Relaxed structures: Fm-3m Ba2MgWO6(100) on I-42d AgGaS2(101)

2 cells of Ba2MgWO6(100) on 2 of AgGaS2(101), with [011] along [010]; the film is strained by +3.3% and +0.4% in the plane and −1.1% along its normal. The learned potential PET-MAD placed the film on the substrate, for up to three pairs of terminations. DFT then relaxed up to 6 Å on each side of the interface, with the rest of the substrate held and the rest of the film rigid, and the same atoms of each slab alone.

The interface (20 Ag, 20 Ba, 20 Ga, 10 Mg, 60 O, 40 S and 10 W atoms), relaxed in r2SCAN+rVV10:
180
Lattice="5.7346 0 0 0 11.8003 0 0 0 57.6" pbc="T T F"
S 0.87 5.686 6.733
S 3.737 11.586 6.733
Ag 2.686 4.28 7.193
Ag 5.554 10.181 7.193
Ag 5.454 1.109 7.977
Ag 2.586 7.009 7.977
S 4.417 3.369 8.507
S 1.55 9.27 8.507
Ga 0.081 5.209 8.771
Ga 2.948 11.109 8.771
S 1.679 1.091 9.498
S 4.546 6.991 9.498
Ga 2.863 2.936 10.151
Ga 5.731 8.836 10.151
S 1.426 4.65 10.568
S 4.293 10.55 10.568
Ag 0.019 0.664 11.372
Ag 2.886 6.564 11.372
S 4.084 2.476 12.015
S 1.216 8.376 12.015
Ag 0 4.3 12.641
Ag 2.867 10.2 12.641
S 1.434 0.329 13.458
S 4.301 6.229 13.458
Ga 2.867 2.046 13.894
Ga 0 7.947 13.894
S 1.651 3.87 14.521
S 4.518 9.77 14.521
Ga 2.867 5.693 15.147
Ga 0 11.593 15.147
S 4.301 1.511 15.584
S 1.434 7.411 15.584
Ag 0 3.44 16.4
Ag 2.867 9.34 16.4
S 4.084 5.263 17.027
S 1.216 11.163 17.027
Ag 2.867 1.186 17.653
Ag 0 7.087 17.653
S 1.434 3.115 18.47
S 4.301 9.015 18.47
Ga 2.867 4.833 18.906
Ga 0 10.733 18.906
S 4.518 0.756 19.533
S 1.651 6.657 19.533
Ga 0 2.58 20.159
Ga 2.867 8.48 20.159
S 4.301 4.298 20.596
S 1.434 10.198 20.596
Ag 2.867 0.326 21.412
Ag 0 6.227 21.412
S 1.216 2.15 22.039
S 4.084 8.05 22.039
Ag 2.867 3.973 22.665
Ag 0 9.873 22.665
S 4.301 0.002 23.481
S 1.434 5.902 23.481
Ga 0 1.72 23.918
Ga 2.867 7.62 23.918
S 4.518 3.543 24.545
S 1.651 9.443 24.545
Ga 0 5.367 25.171
Ga 2.867 11.267 25.171
S 1.464 1.204 25.607
S 4.317 7.092 25.617
Ag 2.93 3.11 26.521
Ag 0.136 8.954 26.569
S 1.27 4.983 26.998
S 4.037 10.714 27.029
Ag 0.159 0.44 27.653
Ag 3.072 6.719 27.802
S 4.61 2.607 28.352
S 1.474 8.522 28.659
Ga 0.048 4.565 28.883
Ga 2.882 10.284 28.955
Ga 2.606 2.294 29.228
S 1.679 0.332 29.674
S 4.537 6.182 29.79
S 1.751 4.012 30.279
Ga 0.015 8.076 30.433
S 4.382 9.895 30.543
O 0.451 7.861 32.163
Ba 0.053 5.139 32.916
Ba 2.922 8.214 32.919
Ba 0.066 11.602 32.887
O 5.649 2.361 32.961
O 2.873 11.429 33.035
Ba 2.931 2.424 33.06
O 2.946 5.328 33.057
O 1.547 9.816 34.81
O 4.299 9.833 34.784
W 2.921 5.377 34.934
O 1.542 6.76 34.9
O 4.305 6.778 34.875
W 2.918 11.22 34.89
O 1.552 0.815 35.012
O 4.273 0.794 35.017
Mg 0.037 2.401 34.951
O 1.566 3.988 34.966
O 4.274 3.996 35.005
Mg 0.067 8.294 34.986
O 2.907 11.14 36.843
Ba 2.912 2.385 36.94
O 2.921 5.426 36.871
Ba 2.92 8.308 36.934
Ba 0.052 11.245 36.93
O 0.049 2.409 37.014
Ba 0.05 5.352 36.95
O 0.048 8.315 37.001
O 1.417 1.028 38.928
O 4.415 1.03 38.93
W 0.049 2.401 38.929
O 1.416 3.774 38.931
O 4.413 3.771 38.929
Mg 2.915 5.351 38.93
O 1.417 6.928 38.928
O 4.415 6.93 38.93
W 0.049 8.301 38.929
O 1.416 9.674 38.931
O 4.413 9.671 38.929
Mg 2.915 11.251 38.93
O 0.049 2.4 40.857
Ba 2.916 2.401 40.931
Ba 0.048 5.351 40.919
O 0.049 8.3 40.857
Ba 2.916 8.301 40.931
Ba 0.048 11.251 40.919
O 2.916 5.352 40.994
O 2.916 11.252 40.994
O 1.546 0.821 42.921
O 4.284 0.824 42.923
Mg 0.048 2.401 42.921
O 1.547 3.979 42.922
O 4.284 3.978 42.919
W 2.916 5.351 42.921
O 1.546 6.721 42.921
O 4.284 6.724 42.923
Mg 0.048 8.301 42.921
O 1.547 9.88 42.922
O 4.284 9.879 42.919
W 2.916 11.251 42.921
O 2.916 5.35 44.848
O 2.916 11.251 44.848
Ba 2.916 2.401 44.911
Ba 0.048 5.351 44.923
Ba 2.916 8.301 44.911
Ba 0.048 11.251 44.923
O 0.049 2.402 44.986
O 0.049 8.302 44.986
O 1.411 1.021 46.909
O 4.423 1.021 46.91
W 0.048 2.401 46.915
O 1.41 3.779 46.912
O 4.42 3.777 46.911
Mg 2.915 5.35 46.86
O 1.411 6.921 46.909
O 4.423 6.921 46.91
W 0.048 8.301 46.915
O 1.41 9.679 46.912
O 4.42 9.677 46.911
Mg 2.915 11.25 46.86
O 0.049 2.398 48.847
O 0.049 8.299 48.847
O 2.919 5.349 48.893
O 2.919 11.25 48.893
Ba 2.918 2.4 48.99
Ba 0.051 5.354 48.967
Ba 2.918 8.3 48.99
Ba 0.051 11.254 48.967
W 2.918 5.35 50.716
W 2.918 11.25 50.716
O 1.589 0.795 50.891
O 4.247 0.794 50.898
Mg 0.051 2.401 50.881
O 1.589 4.007 50.893
O 4.247 4.006 50.893
O 1.589 6.695 50.891
O 4.247 6.695 50.898
Mg 0.051 8.301 50.881
O 1.589 9.908 50.893
O 4.247 9.906 50.893

The strained slab of Fm-3m Ba2MgWO6(100) alone (20 Ba, 10 Mg, 60 O and 10 W atoms), relaxed in r2SCAN+rVV10:
100
Lattice="5.7346 0 0 0 11.8003 0 0 0 32" pbc="T T F"
O 5.705 2.212 6.984
O 0.147 8.107 6.983
O 2.909 5.381 7.149
Ba 0.043 5.489 7.143
O 2.906 11.285 7.148
Ba 0.041 11.397 7.141
Ba 2.961 2.403 7.175
Ba 2.837 8.301 7.171
Mg 0.052 2.412 8.994
O 1.553 3.96 9.04
Mg 0.031 8.311 8.992
O 4.268 9.861 9.034
O 1.555 0.825 9.094
O 4.266 0.817 9.111
O 4.279 3.968 9.052
W 2.911 5.343 9.068
O 1.554 6.714 9.116
O 4.265 6.726 9.09
O 1.542 9.869 9.054
W 2.909 11.242 9.067
O 2.916 5.311 11.001
O 2.91 11.211 11
O 0.046 2.401 11.134
Ba 2.911 2.392 11.078
Ba 0.043 5.339 11.091
O 0.04 8.301 11.134
Ba 2.909 8.293 11.078
Ba 0.043 11.239 11.09
O 1.411 1.017 13.055
O 4.409 1.018 13.058
W 0.043 2.39 13.057
O 1.411 3.763 13.059
O 4.407 3.76 13.057
Mg 2.91 5.34 13.057
O 1.411 6.917 13.055
O 4.409 6.919 13.058
W 0.043 8.29 13.057
O 1.411 9.663 13.059
O 4.407 9.66 13.057
Mg 2.91 11.24 13.057
O 0.043 2.389 14.984
Ba 0.043 5.34 15.047
O 0.043 8.289 14.984
Ba 0.043 11.24 15.047
Ba 2.91 2.39 15.059
O 2.91 5.341 15.122
Ba 2.91 8.29 15.059
O 2.91 11.241 15.122
O 1.54 0.81 17.049
Mg 0.042 2.39 17.049
O 1.542 3.968 17.049
O 4.279 3.967 17.047
W 2.91 5.34 17.049
O 1.54 6.71 17.049
Mg 0.042 8.29 17.049
O 1.542 9.869 17.049
O 4.279 9.867 17.047
W 2.91 11.24 17.049
O 4.278 0.813 17.051
O 4.278 6.713 17.051
Ba 2.91 2.39 19.039
O 2.911 5.339 18.976
Ba 2.91 8.29 19.039
O 2.911 11.239 18.976
O 0.043 2.391 19.114
Ba 0.043 5.34 19.051
O 0.043 8.291 19.114
Ba 0.043 11.24 19.051
O 1.405 1.01 21.037
O 4.418 1.01 21.038
W 0.043 2.39 21.043
O 1.405 3.768 21.04
O 4.414 3.765 21.038
Mg 2.909 5.339 20.988
O 1.405 6.91 21.037
O 4.418 6.91 21.038
W 0.043 8.29 21.043
O 1.405 9.668 21.04
O 4.414 9.665 21.038
Mg 2.909 11.239 20.988
O 0.043 2.387 22.974
O 2.913 5.338 23.02
O 0.043 8.287 22.974
O 2.913 11.239 23.02
Ba 2.913 2.389 23.117
Ba 0.045 5.343 23.095
Ba 2.913 8.289 23.117
Ba 0.045 11.243 23.095
W 2.913 5.339 24.844
W 2.913 11.239 24.844
O 1.583 0.784 25.019
O 4.242 0.783 25.025
Mg 0.045 2.389 25.009
O 1.583 3.996 25.021
O 4.242 3.995 25.021
O 1.583 6.684 25.019
O 4.242 6.684 25.025
Mg 0.045 8.29 25.009
O 1.583 9.896 25.021
O 4.242 9.895 25.021

The interface (20 Ag, 20 Ba, 20 Ga, 10 Mg, 60 O, 40 S and 10 W atoms), relaxed in r2SCAN+rVV10:
180
Lattice="5.7346 0 0 0 11.8003 0 0 0 57.6" pbc="T T F"
S 4.384 3.413 6.677
S 1.516 9.313 6.677
S 1.589 1.16 7.473
S 4.456 7.06 7.473
Ga 5.394 5.062 7.688
Ga 2.527 10.963 7.688
Ga 2.873 2.864 8.242
Ga 0.005 8.764 8.242
S 1.555 4.713 8.803
S 4.422 10.613 8.803
Ag 0.126 0.816 9.512
Ag 2.994 6.716 9.512
S 4.058 2.475 10.182
S 1.191 8.375 10.182
Ag 5.728 4.291 10.775
Ag 2.861 10.191 10.775
S 1.434 0.329 11.63
S 4.301 6.229 11.63
Ga 2.867 2.046 12.066
Ga 0 7.947 12.066
S 1.651 3.87 12.693
S 4.518 9.77 12.693
Ga 2.867 5.693 13.319
Ga 0 11.593 13.319
S 4.301 1.511 13.756
S 1.434 7.411 13.756
Ag 0 3.44 14.572
Ag 2.867 9.34 14.572
S 4.084 5.263 15.199
S 1.216 11.163 15.199
Ag 2.867 1.186 15.825
Ag 0 7.087 15.825
S 1.434 3.115 16.642
S 4.301 9.015 16.642
Ga 2.867 4.833 17.078
Ga 0 10.733 17.078
S 4.518 0.756 17.705
S 1.651 6.657 17.705
Ga 0 2.58 18.331
Ga 2.867 8.48 18.331
S 4.301 4.298 18.768
S 1.434 10.198 18.768
Ag 2.867 0.326 19.584
Ag 0 6.227 19.584
S 1.216 2.15 20.211
S 4.084 8.05 20.211
Ag 2.867 3.973 20.837
Ag 0 9.873 20.837
S 4.301 0.002 21.653
S 1.434 5.902 21.653
Ga 0 1.72 22.09
Ga 2.867 7.62 22.09
S 4.518 3.543 22.716
S 1.651 9.443 22.716
Ga 0 5.367 23.343
Ga 2.867 11.267 23.343
S 1.434 1.184 23.78
S 4.301 7.085 23.78
Ag 2.867 3.113 24.596
Ag 0 9.014 24.596
S 1.216 4.937 25.223
S 4.084 10.837 25.223
Ag 0.038 0.823 25.88
Ag 3.003 6.642 25.916
S 4.286 2.755 26.647
S 1.503 8.6 26.556
Ga 0.014 4.428 27.096
Ga 2.836 10.347 27.067
S 1.689 0.387 27.755
S 4.631 6.269 27.803
Ga 2.927 2.222 28.407
Ga 0.216 8.082 28.36
S 4.402 9.766 28.631
S 1.434 3.934 28.822
Ag 5.432 0.297 29.198
Ag 2.659 6.163 29.244
S 3.885 1.811 30.348
S 1.233 7.824 30.31
Ag 5.711 3.623 30.756
Ag 4.915 9.776 30.929
O 5.351 3.859 32.859
O 5.303 9.774 32.931
Ba 2.522 3.695 33.012
Ba 5.347 6.605 32.972
Ba 2.331 9.609 33.039
O 2.358 0.668 33.101
Ba 5.285 0.751 33.066
O 2.502 6.576 33.069
O 3.797 2.141 34.92
Mg 5.343 3.732 34.927
O 1.076 8.031 34.913
O 3.802 8.053 34.943
W 2.417 0.752 34.98
O 1.07 2.159 34.958
O 1.093 5.279 34.988
O 3.825 5.269 35.002
W 2.461 6.648 34.955
Mg 5.266 9.617 34.959
O 1.05 11.175 35.044
O 3.783 11.185 35.014
O 2.43 0.797 36.916
O 2.449 6.682 36.897
Ba 5.296 0.772 36.999
Ba 2.444 3.711 36.971
O 5.307 3.705 37.041
Ba 5.315 6.662 36.98
Ba 2.429 9.6 36.977
O 5.299 9.595 37.043
Mg 2.436 0.761 38.964
O 0.938 2.339 38.962
O 3.936 2.34 38.964
W 5.304 3.712 38.964
O 0.937 5.085 38.966
O 3.934 5.082 38.964
Mg 2.436 6.662 38.964
O 0.938 8.239 38.962
O 3.936 8.24 38.964
W 5.304 9.612 38.964
O 0.937 10.985 38.966
O 3.934 10.982 38.964
O 5.304 3.711 40.891
O 5.304 9.611 40.891
O 2.437 0.762 41.029
Ba 5.304 0.762 40.953
Ba 2.437 3.712 40.966
O 2.437 6.663 41.029
Ba 5.304 6.662 40.953
Ba 2.437 9.612 40.966
W 2.437 0.761 42.956
O 1.066 2.132 42.956
O 3.804 2.135 42.957
Mg 5.303 3.712 42.956
O 1.068 5.29 42.956
O 3.805 5.289 42.954
W 2.437 6.662 42.956
O 1.066 8.032 42.956
O 3.804 8.035 42.957
Mg 5.303 9.612 42.956
O 1.068 11.191 42.956
O 3.805 11.189 42.954
O 2.437 0.761 44.883
Ba 2.437 3.712 44.945
O 2.437 6.661 44.883
Ba 2.437 9.612 44.945
Ba 5.304 0.762 44.958
O 5.304 3.712 45.02
Ba 5.304 6.662 44.958
O 5.304 9.613 45.02
Mg 2.436 0.761 46.894
O 0.932 2.332 46.944
O 3.944 2.332 46.944
W 5.304 3.712 46.949
O 0.931 5.09 46.946
O 3.941 5.087 46.945
Mg 2.436 6.661 46.894
O 0.932 8.232 46.944
O 3.944 8.232 46.944
W 5.304 9.612 46.949
O 0.931 10.99 46.946
O 3.941 10.987 46.945
O 2.44 0.76 48.927
O 5.304 3.709 48.881
O 2.44 6.66 48.927
O 5.304 9.609 48.881
Ba 5.306 0.764 49.001
Ba 2.439 3.711 49.024
Ba 5.306 6.664 49.001
Ba 2.439 9.611 49.024
W 2.439 0.761 50.75
W 2.439 6.661 50.75
O 1.11 2.106 50.926
O 3.768 2.105 50.932
Mg 5.306 3.711 50.915
O 1.11 5.318 50.927
O 3.768 5.316 50.928
O 1.11 8.006 50.926
O 3.768 8.005 50.932
Mg 5.306 9.611 50.915
O 1.11 11.218 50.927
O 3.768 11.217 50.928

The interface (20 Ag, 20 Ba, 20 Ga, 10 Mg, 60 O, 40 S and 10 W atoms), relaxed in r2SCAN+rVV10:
180
Lattice="5.7346 0 0 0 11.8003 0 0 0 57.6" pbc="T T F"
S 0.87 5.686 6.842
S 3.737 11.586 6.842
Ag 2.686 4.28 7.303
Ag 5.554 10.181 7.303
Ag 5.454 1.109 8.087
Ag 2.586 7.009 8.087
S 4.417 3.369 8.617
S 1.55 9.27 8.617
Ga 0.081 5.209 8.88
Ga 2.948 11.109 8.88
S 1.679 1.091 9.607
S 4.546 6.991 9.607
Ga 2.863 2.936 10.26
Ga 5.731 8.836 10.26
S 1.426 4.65 10.677
S 4.293 10.55 10.677
Ag 0.019 0.664 11.482
Ag 2.886 6.564 11.482
S 4.084 2.476 12.124
S 1.216 8.376 12.124
Ag 0 4.3 12.751
Ag 2.867 10.2 12.751
S 1.434 0.329 13.567
S 4.301 6.229 13.567
Ga 2.867 2.046 14.004
Ga 0 7.947 14.004
S 1.651 3.87 14.63
S 4.518 9.77 14.63
Ga 2.867 5.693 15.257
Ga 0 11.593 15.257
S 4.301 1.511 15.693
S 1.434 7.411 15.693
Ag 0 3.44 16.51
Ag 2.867 9.34 16.51
S 4.084 5.263 17.136
S 1.216 11.163 17.136
Ag 2.867 1.186 17.763
Ag 0 7.087 17.763
S 1.434 3.115 18.579
S 4.301 9.015 18.579
Ga 2.867 4.833 19.016
Ga 0 10.733 19.016
S 4.518 0.756 19.642
S 1.651 6.657 19.642
Ga 0 2.58 20.269
Ga 2.867 8.48 20.269
S 4.301 4.298 20.705
S 1.434 10.198 20.705
Ag 2.867 0.326 21.522
Ag 0 6.227 21.522
S 1.216 2.15 22.148
S 4.084 8.05 22.148
Ag 2.867 3.973 22.775
Ag 0 9.873 22.775
S 4.301 0.002 23.591
S 1.434 5.902 23.591
Ga 0 1.72 24.027
Ga 2.867 7.62 24.027
S 4.518 3.543 24.654
S 1.651 9.443 24.654
Ga 0 5.367 25.281
Ga 2.867 11.267 25.281
S 1.502 1.244 25.685
S 4.239 7.017 25.772
Ag 5.642 8.993 26.458
Ag 2.97 3.17 26.69
S 4.117 10.892 27.109
S 1.161 4.923 27.193
Ag 0.264 0.718 27.777
Ag 3.043 6.537 28.024
S 1.499 8.559 28.406
S 4.455 2.553 28.691
Ga 2.853 10.332 28.898
Ga 5.694 4.426 29.083
S 1.607 0.191 29.832
S 4.639 6.249 30.028
Ga 0.1 8.244 30.142
Ga 2.879 1.998 30.257
S 1.796 4.004 30.336
S 4.311 9.867 30.532
O 1.098 8.194 31.72
O 3.114 2.057 32.145
Mg 5.05 0.097 32.645
Mg 4.48 5.995 32.638
O 0.486 1.911 32.691
W 1.688 3.353 32.753
W 2.199 9.253 32.815
O 0.385 4.656 32.859
O 3.433 7.819 32.879
O 0.775 10.521 32.881
O 3.105 4.627 32.968
O 3.414 10.62 33.053
Ba 1.956 0.374 34.648
O 1.881 3.086 34.627
Ba 4.671 3.196 34.65
O 1.846 8.912 34.607
Ba 1.897 6.19 34.699
Ba 4.906 9.128 34.746
O 4.84 0.379 34.752
O 4.832 6.246 34.756
O 3.406 4.814 36.643
O 3.459 10.682 36.621
W 4.811 0.293 36.671
O 0.421 1.67 36.735
O 3.428 1.652 36.699
Mg 1.886 3.22 36.697
O 0.401 4.78 36.662
W 4.788 6.178 36.67
O 0.426 7.555 36.724
O 3.433 7.566 36.697
Mg 1.955 9.12 36.704
O 0.455 10.716 36.655
O 4.793 0.268 38.601
O 4.793 6.168 38.601
Ba 1.925 0.269 38.676
O 1.925 3.22 38.739
Ba 4.792 3.219 38.664
Ba 1.925 6.169 38.676
O 1.925 9.12 38.739
Ba 4.792 9.119 38.664
Mg 4.792 0.269 40.666
O 0.556 1.847 40.667
O 3.293 1.846 40.664
W 1.925 3.219 40.666
O 0.554 4.589 40.666
O 3.292 4.592 40.668
Mg 4.792 6.169 40.666
O 0.556 7.748 40.667
O 3.293 7.747 40.664
W 1.925 9.119 40.666
O 0.554 10.489 40.666
O 3.292 10.492 40.668
O 1.925 3.218 42.593
O 1.925 9.118 42.593
Ba 1.925 0.269 42.656
O 4.792 0.27 42.731
Ba 4.792 3.219 42.668
Ba 1.925 6.169 42.656
O 4.792 6.17 42.731
Ba 4.792 9.119 42.668
W 4.792 0.269 44.658
O 0.425 1.642 44.66
O 3.422 1.639 44.658
Mg 1.924 3.219 44.658
O 0.426 4.796 44.656
O 3.424 4.798 44.658
W 4.792 6.169 44.658
O 0.425 7.542 44.66
O 3.422 7.539 44.658
Mg 1.924 9.119 44.658
O 0.426 10.697 44.656
O 3.424 10.698 44.658
Ba 1.925 0.272 46.647
O 4.793 0.266 46.577
Ba 4.793 3.221 46.634
Ba 1.925 6.172 46.647
O 4.793 6.166 46.577
Ba 4.793 9.122 46.634
O 1.925 3.218 46.715
O 1.925 9.119 46.715
O 0.567 1.84 48.647
O 3.287 1.841 48.643
W 1.925 3.22 48.648
O 0.564 4.593 48.648
O 3.285 4.596 48.647
O 0.567 7.74 48.647
O 3.287 7.741 48.643
W 1.925 9.12 48.648
O 0.564 10.493 48.648
O 3.285 10.497 48.647
Mg 4.792 0.269 48.73
Mg 4.792 6.169 48.73
Ba 1.935 0.273 50.551
O 1.927 3.213 50.566
Ba 4.794 3.218 50.565
Ba 1.935 6.173 50.551
O 1.927 9.113 50.566
Ba 4.794 9.118 50.565
O 4.78 0.268 50.746
O 4.78 6.168 50.746

The strained slab of Fm-3m Ba2MgWO6(100) alone (20 Ba, 10 Mg, 60 O and 10 W atoms), relaxed in r2SCAN+rVV10:
100
Lattice="5.7346 0 0 0 11.8003 0 0 0 32" pbc="T T F"
Mg 4.749 0.283 6.994
O 0.554 1.886 6.979
O 3.212 1.886 6.98
O 0.555 4.574 6.98
O 3.212 4.574 6.979
Mg 4.749 6.183 6.994
O 0.554 7.786 6.979
O 3.212 7.786 6.98
O 0.555 10.475 6.98
O 3.212 10.475 6.979
W 1.883 3.231 7.16
W 1.883 9.131 7.16
Ba 1.882 0.281 8.884
Ba 4.75 3.232 8.911
Ba 1.882 6.181 8.884
Ba 4.75 9.133 8.911
O 4.75 0.28 9.023
O 1.883 3.23 8.978
O 4.75 6.18 9.023
O 1.883 9.13 8.978
W 4.749 0.281 10.957
O 0.377 1.66 10.957
O 3.388 1.659 10.958
Mg 1.882 3.231 11.013
O 0.377 4.801 10.957
O 3.388 4.802 10.957
W 4.749 6.181 10.957
O 0.377 7.56 10.957
O 3.388 7.56 10.958
Mg 1.882 9.131 11.013
O 0.377 10.702 10.957
O 3.388 10.702 10.957
O 4.75 0.28 12.883
Ba 4.749 3.231 12.945
O 4.75 6.18 12.883
Ba 4.749 9.131 12.945
Ba 1.882 0.281 12.958
O 1.882 3.232 13.021
Ba 1.882 6.181 12.958
O 1.882 9.132 13.021
Mg 4.749 0.281 14.948
O 0.513 1.86 14.948
O 3.25 1.858 14.946
W 1.882 3.231 14.948
O 0.512 4.601 14.948
O 3.25 4.604 14.949
Mg 4.749 6.181 14.948
O 0.513 7.76 14.948
O 3.25 7.759 14.946
W 1.882 9.131 14.948
O 0.512 10.501 14.948
O 3.25 10.504 14.949
Ba 1.882 0.281 16.937
O 1.883 3.23 16.875
Ba 4.749 3.231 16.95
Ba 1.882 6.181 16.937
O 1.883 9.13 16.875
Ba 4.749 9.131 16.95
O 4.75 0.282 17.012
O 4.75 6.182 17.012
W 4.749 0.281 18.939
O 0.382 1.654 18.941
O 3.379 1.651 18.939
Mg 1.881 3.231 18.939
O 0.383 4.809 18.938
O 3.381 4.81 18.94
W 4.749 6.181 18.939
O 0.382 7.554 18.941
O 3.379 7.551 18.939
Mg 1.881 9.131 18.939
O 0.383 10.709 18.938
O 3.381 10.71 18.94
Ba 1.882 0.284 20.929
O 4.75 0.278 20.859
Ba 4.75 3.233 20.915
Ba 1.882 6.184 20.929
O 4.75 6.178 20.859
Ba 4.75 9.134 20.915
O 1.882 3.231 20.997
O 1.882 9.131 20.997
O 0.524 1.852 22.928
O 3.244 1.853 22.925
W 1.882 3.232 22.93
O 0.521 4.605 22.93
O 3.242 4.609 22.929
O 0.524 7.752 22.928
O 3.244 7.753 22.925
W 1.882 9.132 22.93
O 0.521 10.505 22.93
O 3.242 10.509 22.929
Mg 4.749 0.281 23.012
Mg 4.749 6.181 23.012
Ba 1.892 0.285 24.832
O 1.884 3.225 24.848
Ba 4.751 3.23 24.846
Ba 1.892 6.186 24.832
O 1.884 9.126 24.848
Ba 4.751 9.13 24.846
O 4.737 0.28 25.028
O 4.737 6.18 25.028
